Relaxed crystal structures

KC6 (P63/mmc), relaxed in r2SCAN:
{"group": "P6_3/mmc", "cell": {"a": 4.304, "c": 10.591}, "sites": [["K", "2c", "1/3", "2/3", 0.25], ["C", "12i", 0.3333, 0, 0]]}

CsC9 (P63/mmc), relaxed in r2SCAN:
{"group": "P6_3/mmc", "cell": {"a": 7.43, "c": 11.904}, "sites": [["Cs", "2b", 0, 0, 0.25], ["Cs", "2c", "1/3", "2/3", 0.25], ["C", "12k", 0.1113, 0.2226, -0.0001], ["C", "12k", 0.4444, 0.8888, -0.0018], ["C", "12k", 0.7777, 0.5554, 0.002]]}

RbC9 (P63/mmc), relaxed in r2SCAN:
{"group": "P6_3/mmc", "cell": {"a": 7.43, "c": 11.261}, "sites": [["Rb", "2b", 0, 0, 0.25], ["Rb", "2c", "1/3", "2/3", 0.25], ["C", "12k", 0.1113, 0.2226, 0], ["C", "12k", 0.4444, 0.8888, -0.0015], ["C", "12k", 0.7776, 0.5552, 0.0016]]}

CsC8 (P63/mmc), relaxed in r2SCAN:
{"group": "P6_3/mmc", "cell": {"a": 4.949, "c": 12.254}, "sites": [["Cs", "2c", "1/3", "2/3", 0.25], ["C", "4f", "1/3", "2/3", -0.0032], ["C", "12k", 0.1667, 0.3334, -0.0011]]}

Cs2B3C15 (P63/mmc), relaxed in r2SCAN:
{"group": "P6_3/mmc", "cell": {"a": 7.618, "c": 12.212}, "sites": [["Cs", "4f", "1/3", "2/3", 0.0013], ["B", "6h", 0.4464, 0.8928, 0.25], ["C", "6h", 0.1098, 0.2196, 0.25], ["C", "6h", 0.2176, 0.4352, 0.25], ["C", "6h", 0.5593, 0.1186, 0.25], ["C", "6h", 0.7765, 0.553, 0.25], ["C", "6h", 0.8892, 0.7784, 0.25]]}

CsBC8 (P63/mmc), relaxed in r2SCAN:
{"group": "P6_3/mmc", "cell": {"a": 7.546, "c": 12.384}, "sites": [["Cs", "4f", "1/3", "2/3", 0], ["B", "2c", "1/3", "2/3", 0.25], ["B", "2d", "1/3", "2/3", 0.75], ["C", "2b", 0, 0, 0.25], ["C", "6h", 0.111, 0.222, 0.25], ["C", "6h", 0.4483, 0.8966, 0.25], ["C", "6h", 0.7818, 0.5636, 0.25], ["C", "12j", 0.332, 0.0012, 0.25]]}

CsBC7 (P63/mmc), relaxed in PBEsol:
{"group": "P6_3/mmc", "cell": {"a": 5.05, "c": 11.852}, "sites": [["Cs", "2a", 0, 0, 0], ["B", "2c", "1/3", "2/3", 0.25], ["C", "2d", "1/3", "2/3", 0.75], ["C", "6h", 0.1626, 0.3252, 0.25], ["C", "6h", 0.8347, 0.6694, 0.25]]}

Ba2B3C15 (P63/mmc), relaxed in r2SCAN:
{"group": "P6_3/mmc", "cell": {"a": 7.651, "c": 10.458}, "sites": [["Ba", "4f", "1/3", "2/3", 0.0016], ["B", "6h", 0.4468, 0.8936, 0.25], ["C", "6h", 0.1092, 0.2184, 0.25], ["C", "6h", 0.2176, 0.4352, 0.25], ["C", "6h", 0.559, 0.118, 0.25], ["C", "6h", 0.7772, 0.5544, 0.25], ["C", "6h", 0.8898, 0.7796, 0.25]]}

CsC9 (C2/m), relaxed in r2SCAN:
{"group": "C2/m", "cell": {"a": 4.948, "b": 12.023, "c": 19.314, "beta": 93.68}, "sites": [["Cs", "4i", 0.7779, 0, 0.1113], ["Cs", "4i", 0.3345, 0, 0.3396], ["C", "8j", 0.0185, 0.25, 0.0742], ["C", "8j", 0.7963, 0.2523, 0.1852], ["C", "8j", 0.5741, 0.25, 0.2965], ["C", "8j", 0.3519, 0.2517, 0.4077], ["C", "8j", 0.1295, 0.2498, 0.5184], ["C", "8j", 0.9073, 0.25, 0.6294], ["C", "8j", 0.6851, 0.2518, 0.7405], ["C", "8j", 0.4629, 0.25, 0.8518], ["C", "8j", 0.2407, 0.252, 0.9629]]}

CsC9 (P6/mmm), relaxed in r2SCAN:
{"group": "P6/mmm", "cell": {"a": 4.946, "c": 51.865}, "sites": [["Cs", "2e", 0, 0, 0.0582], ["Cs", "2e", 0, 0, 0.1747], ["Cs", "2e", 0, 0, 0.2913], ["Cs", "2e", 0, 0, 0.4078], ["C", "2c", "1/3", "2/3", 0], ["C", "6l", 0.1665, 0.333, 0], ["C", "4h", "1/3", "2/3", 0.1165], ["C", "12o", 0.1665, 0.333, 0.1165], ["C", "4h", "1/3", "2/3", 0.233], ["C", "12o", 0.1665, 0.333, 0.233], ["C", "4h", "1/3", "2/3", 0.3496], ["C", "12o", 0.1665, 0.333, 0.3496], ["C", "4h", "1/3", "2/3", 0.4661], ["C", "12o", 0.1666, 0.3332, 0.4664]]}
